Relaxed crystal structures

Ca2Rh3Si5 (C2/c), relaxed in r2SCAN:
{"group": "C2/c", "cell": {"a": 11.103, "b": 12.073, "c": 5.599, "beta": 118.87}, "sites": [["Ca", "8f", 0.2315, 0.1353, 0.2386], ["Rh", "4e", 0, 0.5022, 0.25], ["Rh", "8f", 0.0975, 0.1411, 0.6165], ["Si", "4e", 0, 0.0056, 0.25], ["Si", "4e", 0, 0.2828, 0.25], ["Si", "4e", 0, 0.7104, 0.25], ["Si", "8f", 0.1625, 0.3983, 0.1623]]}

Ca2CuSi (R3m), relaxed in r2SCAN:
{"group": "R3m", "cell": {"a": 4.094, "c": 22.557}, "sites": [["Ca", "3a", 0, 0, 0], ["Ca", "3a", 0, 0, 0.1718], ["Cu", "3a", 0, 0, 0.4189], ["Si", "3a", 0, 0, 0.7529]]}

Ca2CuSi (Amm2), relaxed in r2SCAN:
{"group": "Amm2", "cell": {"a": 4.27, "b": 4.569, "c": 9.896}, "sites": [["Ca", "2a", 0, 0, 0.138], ["Ca", "2b", 0.5, 0, 0.8481], ["Cu", "2a", 0, 0, 0.4488], ["Si", "2b", 0.5, 0, 0.5401]]}

Ca2Zn2Si3 (Cmcm), relaxed in r2SCAN:
{"group": "Cmcm", "cell": {"a": 4.451, "b": 18.003, "c": 6.662}, "sites": [["Ca", "4c", 0, 0.0501, 0.25], ["Ca", "4c", 0, 0.8451, 0.25], ["Zn", "8f", 0, 0.3131, 0.5583], ["Si", "4c", 0, 0.2241, 0.25], ["Si", "8f", 0, 0.4412, 0.0737]]}

Ca3Pd7Si4 (C2/m), relaxed in r2SCAN:
{"group": "C2/m", "cell": {"a": 15.56, "b": 4.028, "c": 9.395, "beta": 125.49}, "sites": [["Ca", "2a", 0, 0, 0], ["Ca", "4i", 0.3309, 0, 0.3362], ["Pd", "2c", 0, 0, 0.5], ["Pd", "4i", 0.1702, 0, 0.4193], ["Pd", "4i", 0.3038, 0, 0.958], ["Pd", "4i", 0.4944, 0, 0.7307], ["Si", "4i", 0.1124, 0, 0.8322], ["Si", "4i", 0.3343, 0, 0.7245]]}

Ca3Pr3Si4 (Amm2), relaxed in r2SCAN:
{"group": "Amm2", "cell": {"a": 4.457, "b": 10.901, "c": 10.951}, "sites": [["Ca", "2a", 0, 0, 0], ["Ca", "4e", 0.5, 0.2477, 0.0719], ["Pr", "2a", 0, 0, 0.6464], ["Pr", "4d", 0, 0.1777, 0.3224], ["Si", "2b", 0.5, 0, 0.2142], ["Si", "2b", 0.5, 0, 0.4339], ["Si", "4e", 0.5, 0.111, 0.8206]]}

CaPr2Si2 (P4/mbm), relaxed in r2SCAN:
{"group": "P4/mbm", "cell": {"a": 7.739, "c": 4.455}, "sites": [["Ca", "2a", 0, 0, 0], ["Pr", "4h", 0.1788, 0.6788, 0.5], ["Si", "4g", 0.3899, 0.8899, 0]]}

Ca2Cu2Si3 (Cmcm), relaxed in r2SCAN:
{"group": "Cmcm", "cell": {"a": 4.256, "b": 17.736, "c": 6.621}, "sites": [["Ca", "4c", 0, 0.0563, 0.25], ["Ca", "4c", 0, 0.8405, 0.25], ["Cu", "8f", 0, 0.313, 0.5616], ["Si", "4c", 0, 0.2255, 0.25], ["Si", "8f", 0, 0.4401, 0.0738]]}
